Relaxed structures: Pbcn FeAl3Si2(001) on P-4m2 CdZnTe2(001) [zincblende (100)]

1 cell of FeAl3Si2(001) on 2 of CdZnTe2(001), with [010] along [110]; the film is strained by +4.2% and +4.2% in the plane and −1.4% along its normal. The learned potential PET-MAD placed the film on the substrate, for up to three pairs of terminations. DFT then relaxed up to 6 Å on each side of the interface, with the rest of the substrate held and the rest of the film rigid, and the same atoms of each slab alone.

The interface (18 Al, 8 Cd, 6 Fe, 12 Si, 16 Te and 8 Zn atoms), relaxed in r2SCAN+rVV10:
68
Lattice="4.4305 4.4305 0 -4.4305 4.4305 0 0 0 51.2" pbc="T T F"
Zn 2.218 2.222 6.526
Te -2.206 4.206 6.527
Te 2.222 4.668 6.531
Cd -4.42 4.427 8.309
Cd 0.008 4.429 8.312
Te 0.008 2.212 10.053
Te -0.007 6.645 10.054
Zn -2.215 2.215 11.503
Zn 2.215 2.215 11.503
Te -2.215 4.431 12.966
Te 2.215 4.431 12.966
Cd 0 0 14.694
Cd 0 4.431 14.694
Te 0 2.215 16.421
Te 0 6.646 16.421
Zn -2.215 2.215 17.884
Zn 2.215 2.215 17.884
Te -2.215 4.431 19.347
Te 2.215 4.431 19.347
Cd 0 0 21.074
Cd 0 4.431 21.074
Te 0 2.215 22.802
Te 0 6.646 22.802
Zn -2.215 2.215 24.265
Zn 2.215 2.215 24.265
Te -2.224 4.425 25.739
Te 2.232 4.434 25.712
Cd 0.022 4.418 27.422
Cd 4.412 4.432 27.474
Te 0.061 2.238 29.195
Te 0.007 6.615 29.162
Zn -2.233 2.317 30.756
Al -2.122 6.158 30.81
Al 0.024 3.116 32.237
Si -3.078 4.306 32.156
Al 3.16 4.392 32.19
Si 0.042 5.628 32.554
Fe -2.228 6.604 33.154
Fe 2.189 6.584 33.167
Si -0.033 1.341 34.101
Si 1.472 4.357 34.132
Al -1.47 4.347 34.22
Al -0.026 7.588 34.245
Al -2.284 6.555 35.5
Al 2.156 6.56 35.502
Al -0.106 1.153 36.76
Al 1.154 4.337 36.766
Si -1.54 4.327 36.933
Si -0.109 7.32 36.935
Fe 2.094 2.102 37.81
Fe 2.092 6.533 37.809
Si -0.107 2.884 38.686
Si 2.892 4.329 38.688
Al -3.277 4.34 38.854
Al -0.109 5.583 38.855
Al 2.108 2.149 40.099
Al 2.135 6.583 40.139
Al -0.034 3.13 41.419
Al 3.138 4.349 41.37
Si -0.062 5.862 41.526
Si -3.014 4.423 41.553
Fe -2.202 6.625 42.37
Fe 2.213 6.638 42.444
Si 1.333 4.564 43.217
Si -0.098 1.326 43.254
Al -1.323 4.416 43.448
Al 0.037 7.552 43.441
Al 1.802 2.445 44.682

The strained slab of Pbcn FeAl3Si2(001) alone (18 Al, 6 Fe and 12 Si atoms), relaxed in r2SCAN+rVV10:
36
Lattice="4.4305 4.4305 0 -4.4305 4.4305 0 0 0 26.88" pbc="T T F"
Al -1.938 6.075 6.506
Al -0.026 3.053 7.833
Al 3.126 4.428 7.821
Si -3.118 4.288 7.972
Si 0.148 5.68 8.019
Fe -2.245 6.612 8.835
Fe 2.21 6.593 8.817
Si 0.002 1.358 9.719
Si 1.441 4.335 9.739
Al -1.324 4.366 9.841
Al -0.055 7.481 9.872
Al -2.271 6.504 11.139
Al 2.168 6.547 11.123
Al -0.084 1.114 12.39
Al 1.176 4.298 12.397
Si -1.518 4.288 12.563
Si -0.088 7.281 12.565
Fe -2.315 6.494 13.44
Fe 2.114 6.494 13.439
Si -0.085 2.845 14.316
Si 2.913 4.29 14.318
Al -3.255 4.301 14.484
Al -0.087 5.544 14.485
Al -2.301 6.541 15.729
Al 2.157 6.544 15.769
Al -0.012 3.091 17.049
Al 3.16 4.311 17
Si -2.993 4.384 17.183
Si -0.04 5.823 17.156
Fe -2.18 6.586 18
Fe 2.235 6.6 18.075
Si 1.355 4.525 18.847
Si -0.076 1.287 18.884
Al -1.301 4.378 19.078
Al 0.059 7.513 19.071
Al 1.823 2.407 20.312

The interface (18 Al, 8 Cd, 6 Fe, 12 Si, 16 Te and 8 Zn atoms), relaxed in r2SCAN+rVV10:
68
Lattice="4.4305 4.4305 0 -4.4305 4.4305 0 0 0 50.4" pbc="T T F"
Zn 2.218 2.222 6.509
Te -2.206 4.206 6.51
Te 2.222 4.668 6.514
Cd -4.42 4.427 8.292
Cd 0.008 4.429 8.295
Te 0.008 2.212 10.036
Te -0.007 6.645 10.037
Zn -2.215 2.215 11.487
Zn 2.215 2.215 11.487
Te -2.215 4.431 12.949
Te 2.215 4.431 12.949
Cd 0 0 14.677
Cd 0 4.431 14.677
Te 0 2.215 16.404
Te 0 6.646 16.404
Zn -2.215 2.215 17.867
Zn 2.215 2.215 17.867
Te -2.215 4.431 19.33
Te 2.215 4.431 19.33
Cd 0 0 21.058
Cd 0 4.431 21.058
Te 0 2.215 22.785
Te 0 6.646 22.785
Zn -2.215 2.215 24.248
Zn 2.215 2.215 24.248
Te -2.215 4.442 25.669
Te 2.191 4.437 25.745
Cd 0.043 8.71 27.397
Cd -0.075 4.308 27.451
Te -0.189 2.112 29.165
Te 0.148 6.583 29.18
Zn 2.21 5.358 30.613
Al 0.685 3.315 31.324
Al -0.813 7.773 31.346
Al -2.289 4.028 32.699
Al 0.718 5.535 32.73
Si -0.955 1.051 32.875
Si 2.128 2.165 32.982
Fe -0.095 3.107 33.695
Fe -0.152 7.606 33.694
Si -2.357 2.382 34.646
Al 2.064 4.113 34.716
Si -0.896 5.272 34.664
Al 0.787 0.845 34.786
Al -0.128 3.052 36.034
Al -0.215 7.506 36.029
Al -1.149 5.27 37.295
Al 2.022 6.517 37.288
Si 0.588 0.83 37.462
Si 2.018 3.823 37.464
Fe -0.209 3.036 38.339
Fe -0.211 7.466 38.337
Si -2.41 3.818 39.215
Si 0.589 5.263 39.216
Al 2.019 2.086 39.384
Al 3.282 5.274 39.382
Al -0.186 7.5 40.648
Al -0.175 3.065 40.651
Al -2.384 4.076 41.887
Al 0.831 5.297 41.888
Si -0.886 0.887 42.053
Si 2.067 2.357 42.053
Fe -0.124 3.162 42.94
Fe -0.087 7.552 42.937
Si -0.988 5.381 43.672
Si 2.133 6.688 43.674
Al 0.82 0.944 43.927
Al 2.13 4.066 43.922

The strained slab of Pbcn FeAl3Si2(001) alone (18 Al, 6 Fe and 12 Si atoms), relaxed in r2SCAN+rVV10:
36
Lattice="4.4305 4.4305 0 -4.4305 4.4305 0 0 0 25.6" pbc="T T F"
Al 0.535 3.115 6.508
Al 3.391 3.536 6.56
Al 0.796 5.552 7.713
Si -0.971 1.262 7.795
Al -2.313 4.107 7.902
Si 2.117 2.2 8.288
Fe -0.132 7.596 8.837
Fe -0.111 3.18 8.915
Si -2.36 2.374 9.772
Si -0.785 5.335 9.775
Al 0.591 0.896 9.894
Al 2.075 4.221 9.891
Al -0.148 3.121 11.201
Al -0.206 7.537 11.173
Al -1.181 5.314 12.446
Al 1.989 6.561 12.44
Si 0.556 0.874 12.613
Si 1.986 3.867 12.615
Fe -0.242 3.08 13.49
Fe -0.243 7.511 13.489
Si -2.442 3.862 14.366
Si 0.557 5.307 14.368
Al 1.987 2.131 14.535
Al 3.249 5.318 14.534
Al -0.208 3.109 15.802
Al -0.218 7.544 15.799
Al -2.417 4.121 17.039
Al 0.799 5.341 17.039
Si -0.918 0.931 17.204
Si 2.034 2.401 17.204
Fe -0.156 3.206 18.091
Fe -0.119 7.596 18.088
Si -1.02 5.425 18.824
Si 2.101 6.732 18.825
Al 0.788 0.989 19.079
Al 2.098 4.111 19.073

The interface (18 Al, 8 Cd, 6 Fe, 12 Si, 16 Te and 8 Zn atoms), relaxed in r2SCAN+rVV10:
68
Lattice="4.4305 4.4305 0 -4.4305 4.4305 0 0 0 51.2" pbc="T T F"
Zn 2.218 2.222 6.644
Te -2.206 4.206 6.646
Te 2.222 4.668 6.649
Cd -4.42 4.427 8.427
Cd 0.008 4.429 8.43
Te 0.008 2.212 10.171
Te -0.007 6.645 10.172
Zn -2.215 2.215 11.622
Zn 2.215 2.215 11.622
Te -2.215 4.431 13.085
Te 2.215 4.431 13.085
Cd 0 0 14.812
Cd 0 4.431 14.812
Te 0 2.215 16.539
Te 0 6.646 16.539
Zn -2.215 2.215 18.002
Zn 2.215 2.215 18.002
Te -2.215 4.431 19.465
Te 2.215 4.431 19.465
Cd 0 0 21.193
Cd 0 4.431 21.193
Te 0 2.215 22.92
Te 0 6.646 22.92
Zn -2.215 2.215 24.383
Zn 2.215 2.215 24.383
Te -2.178 4.426 25.81
Te 2.22 4.43 25.863
Cd 0.073 8.73 27.521
Cd -0.009 4.449 27.586
Te -0.067 2.139 29.206
Te -0.173 6.648 29.345
Zn 2.144 6.206 30.614
Al 0.62 2.231 31.855
Al -0.807 7.964 31.917
Si -2.572 3.724 32.324
Si 0.542 4.843 32.29
Fe -1.663 5.782 33.04
Fe 2.729 5.779 32.984
Si 0.459 0.642 33.88
Si 1.98 3.516 33.896
Al 0.47 6.732 34.02
Al -0.714 3.46 34.056
Al -1.73 5.693 35.302
Al 2.643 5.704 35.297
Al -3.99 4.759 36.547
Al 1.717 3.481 36.55
Si -0.987 3.487 36.733
Si 0.45 6.487 36.731
Fe -1.774 5.689 37.607
Fe 2.656 5.69 37.608
Si 0.452 2.058 38.486
Si 3.438 3.49 38.485
Al -2.724 3.488 38.654
Al 0.463 4.751 38.652
Al -1.752 5.733 39.916
Al 2.706 5.713 39.917
Al 0.489 2.331 41.173
Al -0.696 7.949 41.172
Si -2.413 3.548 41.353
Si 0.514 5.058 41.351
Fe -1.653 5.818 42.22
Fe 2.783 5.813 42.22
Si 1.908 3.654 42.998
Si -3.82 4.945 43.012
Al -0.743 3.635 43.314
Al 0.597 6.726 43.32
Al 3.041 5.483 44.603
Al -2 6.107 44.599

The strained slab of Pbcn FeAl3Si2(001) alone (18 Al, 6 Fe and 12 Si atoms), relaxed in r2SCAN+rVV10:
36
Lattice="4.4305 4.4305 0 -4.4305 4.4305 0 0 0 25.6" pbc="T T F"
Al 0.569 2.237 6.48
Al -0.79 8.029 6.48
Si 0.579 4.894 6.749
Si -2.564 3.608 6.75
Fe -1.665 5.755 7.511
Fe 2.727 5.794 7.511
Si 0.493 0.575 8.395
Si 1.978 3.522 8.393
Al -0.749 3.506 8.53
Al 0.479 6.71 8.528
Al -1.745 5.702 9.787
Al 2.674 5.715 9.787
Al 1.712 3.475 11.031
Al -3.984 4.747 11.037
Si -0.995 3.473 11.219
Si 0.442 6.473 11.217
Fe -1.782 5.674 12.093
Fe 2.648 5.676 12.095
Si 0.444 2.043 12.972
Si 3.43 3.475 12.971
Al -2.732 3.473 13.14
Al 0.455 4.736 13.138
Al -1.76 5.718 14.402
Al 2.698 5.698 14.403
Al 0.481 2.317 15.659
Al -0.704 7.935 15.658
Si -2.421 3.533 15.839
Si 0.506 5.043 15.837
Fe -1.661 5.804 16.706
Fe 2.775 5.798 16.706
Si 1.9 3.64 17.483
Si -3.828 4.93 17.499
Al -0.751 3.621 17.8
Al 0.589 6.711 17.806
Al 3.033 5.469 19.09
Al -2.008 6.093 19.085
